Relaxed crystal structures

CaLa5S8 (I-4), relaxed in r2SCAN:
{"group": "I-4", "cell": {"a": 8.725, "c": 8.756}, "sites": [["Ca", "2a", 0, 0, 0], ["La", "2c", 0, 0.5, 0.25], ["La", "8g", 0.1288, 0.2487, 0.6298], ["S", "8g", 0.0696, 0.3198, 0.9521], ["S", "8g", 0.0763, 0.1767, 0.3066]]}

Ca2SnS4 (Pnma), relaxed in r2SCAN:
{"group": "Pnma", "cell": {"a": 13.97, "b": 8.203, "c": 6.559}, "sites": [["Ca", "4a", 0, 0, 0], ["Ca", "4c", 0.2284, 0.25, 0.492], ["Sn", "4c", 0.4073, 0.25, 0.9158], ["S", "4c", 0.0644, 0.25, 0.7385], ["S", "4c", 0.4068, 0.25, 0.2771], ["S", "8d", 0.1687, 0.5222, 0.2499]]}
